Relaxed surfaces of La2Al7 (C2/m)

Miller indices refer to the conventional cell with roughly a = 10.8 Å, b = 4.4 Å, c = 8.8 Å, beta = 114.1°. A slab's termination, or an adsorbate's site, needn't be the most stable one. Unless it was free, the lattice is the bulk crystal's, which may come from another functional.

A (20-1) slab (42 Al and 12 La atoms), relaxed in r2SCAN:
54
Lattice="8.5054 0 0 -2.3139 8.5655 0 0 0 31.4013" pbc="T T F"
Al 3.108 0.774 8.458
Al 0.588 0.227 8.606
Al -0.313 4.451 8.733
La 6.214 1.714 9.007
La 5.216 5.953 9.034
Al 3.193 3.26 9.205
Al 2.259 7.355 9.193
Al -0.289 6.879 9.946
Al 0.751 2.452 10.22
Al -1.145 4.37 11.249
Al -2.25 8.478 11.212
Al 4.835 3.571 11.304
Al 3.66 7.911 11.381
La 1.959 5.118 11.569
La 3.132 0.852 11.723
Al 6.691 1.813 12.239
Al 5.301 6.015 12.3
Al -0.496 6.743 12.87
Al 0.876 2.557 13.246
Al 3.542 3.29 13.76
Al 2.198 7.456 13.802
La 6.912 4.17 14.438
La 5.774 8.447 14.432
Al 5.204 1.373 14.565
Al 4.049 5.724 14.681
Al 1.511 4.961 15.092
Al 2.63 0.754 15.194
Al -0.314 6.765 16.207
Al 0.805 2.557 16.31
Al 6.773 1.794 16.721
Al 5.618 6.146 16.836
La 3.909 3.349 16.964
La 2.734 7.637 16.969
Al 0.118 0.062 17.599
Al 7.279 4.229 17.641
Al 1.44 4.961 18.155
Al 2.812 0.776 18.531
Al 5.52 1.503 19.101
Al 4.13 5.706 19.162
La -0.816 6.666 19.679
La 0.357 2.4 19.832
Al 4.848 8.173 20.021
Al 5.987 3.948 20.097
Al 3.461 3.148 20.152
Al 2.252 7.606 20.189
Al 1.565 5.066 21.182
Al 2.605 0.64 21.455
Al 0.057 0.163 22.209
Al -0.877 4.258 22.197
La 5.605 1.565 22.367
La 4.607 5.804 22.394
Al 2.629 3.067 22.668
Al 1.728 7.291 22.795
Al -0.792 6.744 22.944

A (31-1) slab (28 Al and 8 La atoms), relaxed in r2SCAN with the first 16 atoms held:
36
Lattice="8.5054 0 0 3.0859 8.0198 0 0 0 26.2112" pbc="T T F"
La 4.674 6.865 10.977
Al 4.825 3.528 11.256
Al 2.266 4.426 11.276
Al 8.89 1.688 11.703
Al 10.095 6.969 12.129
Al 7.536 7.867 12.149
La 7.687 4.53 12.429
Al 6.262 1.693 12.78
Al 4.17 4.918 13.431
La 2.745 2.081 13.783
Al 5.982 6.764 14.062
Al 3.423 7.662 14.082
Al 10.047 4.923 14.508
Al 8.166 2.185 14.935
Al 5.607 3.083 14.955
La 8.844 7.765 15.234
Al 4.319 6.715 7.79
La 3.405 3.664 8.13
Al 3.457 0.334 8.253
Al 1.108 1.297 8.884
Al 6.21 4.618 9.185
Al 10.434 6.164 9.291
Al 8.827 3.832 9.411
La 6.481 1.33 9.542
Al 7.86 6.598 9.804
Al 3.097 1.661 10.618
Al 7.335 4.95 15.593
Al 2.572 0.013 16.407
La 3.951 5.281 16.67
Al 1.606 2.779 16.8
Al 8.503 0.447 16.92
Al 4.223 1.993 17.026
Al 9.324 5.314 17.327
Al 6.975 6.277 17.958
La 7.028 2.947 18.081
Al 9.199 7.916 18.421

A (112) slab (28 Al and 8 La atoms), relaxed in r2SCAN with the first 18 atoms held:
36
Lattice="5.8719 0 0 -0.2738 12.3553 0 0 0 24.9271" pbc="T T F"
Al 5.692 3.225 10.458
Al 3.894 5.171 10.723
La 1.016 0.257 11.03
Al 3.897 8.076 10.988
Al 0.844 9.446 11.145
La 0.947 6.279 11.259
Al 3.664 10.815 11.301
Al 3.941 1.365 11.566
Al 2.143 3.311 11.831
Al 4.016 6.374 13.096
Al 2.218 8.32 13.361
Al 2.221 11.225 13.626
La 5.212 3.406 13.668
Al 5.314 0.239 13.782
Al 2.262 1.609 13.939
La 5.143 9.428 13.897
Al 2.265 4.514 14.204
Al 0.467 6.46 14.469
Al 1.384 0.069 7.781
Al 5.509 1.973 8.169
La 2.394 9.537 8.332
Al 5.48 4.948 8.441
La 2.543 3.207 8.568
Al 3.205 6.487 8.606
Al 5.458 7.947 8.826
Al 5.349 10.604 8.896
Al 3.761 0.165 9.069
Al 2.397 9.52 15.858
Al 0.536 11.436 16.031
Al 0.7 1.738 16.102
Al 2.954 3.198 16.321
La 3.616 6.478 16.359
Al 0.679 4.736 16.486
La 3.765 0.148 16.595
Al 0.649 7.712 16.758
Al 4.775 9.615 17.146
